Relaxed crystal structures

KNi3PbS2 (R-3m), relaxed in r2SCAN:
{"group": "R-3m", "cell": {"a": 5.255, "c": 18.838}, "sites": [["Ni", "9d", 0.5, 0, 0.5], ["K", "3a", 0, 0, 0], ["Pb", "3b", 0, 0, 0.5], ["S", "6c", 0, 0, 0.2506]]}

CsNi3TlSe2 (R-3m), relaxed in r2SCAN:
{"group": "R-3m", "cell": {"a": 5.289, "c": 22.569}, "sites": [["Ni", "9d", 0.5, 0, 0.5], ["Cs", "3a", 0, 0, 0], ["Tl", "3b", 0, 0, 0.5], ["Se", "6c", 0, 0, 0.2427]]}

KNi3InS2 (R-3m), relaxed in r2SCAN:
{"group": "R-3m", "cell": {"a": 5.171, "c": 18.861}, "sites": [["Ni", "9d", 0.5, 0, 0.5], ["K", "3a", 0, 0, 0], ["In", "3b", 0, 0, 0.5], ["S", "6c", 0, 0, 0.2497]]}

Ni3TlSnSe2 (R-3m), relaxed in r2SCAN:
{"group": "R-3m", "cell": {"a": 5.519, "c": 14.167}, "sites": [["Ni", "9d", 0.5, 0, 0.5], ["Tl", "3a", 0, 0, 0], ["Sn", "3b", 0, 0, 0.5], ["Se", "6c", 0, 0, 0.282]]}

KNi3GaS2 (R-3m), relaxed in r2SCAN:
{"group": "R-3m", "cell": {"a": 4.951, "c": 19.615}, "sites": [["Ni", "9d", 0.5, 0, 0.5], ["K", "3a", 0, 0, 0], ["Ga", "3b", 0, 0, 0.5], ["S", "6c", 0, 0, 0.2493]]}

Ni3InPbS2 (R-3m), relaxed in r2SCAN:
{"group": "R-3m", "cell": {"a": 5.417, "c": 14.142}, "sites": [["Ni", "9d", 0.5, 0, 0.5], ["Pb", "3a", 0, 0, 0], ["In", "3b", 0, 0, 0.5], ["S", "6c", 0, 0, 0.2729]]}

Ni3InPbS2 (R-3m), relaxed in PBEsol:
{"group": "R-3m", "cell": {"a": 5.359, "c": 13.918}, "sites": [["Ni", "9d", 0.5, 0, 0.5], ["Pb", "3a", 0, 0, 0], ["In", "3b", 0, 0, 0.5], ["S", "6c", 0, 0, 0.275]]}

Ni3CdBiS2 (R-3m), relaxed in r2SCAN:
{"group": "R-3m", "cell": {"a": 5.529, "c": 13.264}, "sites": [["Ni", "9d", 0.5, 0, 0.5], ["Cd", "3a", 0, 0, 0], ["Bi", "3b", 0, 0, 0.5], ["S", "6c", 0, 0, 0.2761]]}

Ni3CdBiS2 (R-3m), relaxed in PBEsol:
{"group": "R-3m", "cell": {"a": 5.467, "c": 13.171}, "sites": [["Ni", "9d", 0.5, 0, 0.5], ["Cd", "3a", 0, 0, 0], ["Bi", "3b", 0, 0, 0.5], ["S", "6c", 0, 0, 0.2775]]}

Ni3HgBiS2 (R-3m), relaxed in PBEsol:
{"group": "R-3m", "cell": {"a": 5.546, "c": 12.98}, "sites": [["Ni", "9d", 0.5, 0, 0.5], ["Hg", "3a", 0, 0, 0], ["Bi", "3b", 0, 0, 0.5], ["S", "6c", 0, 0, 0.2764]]}
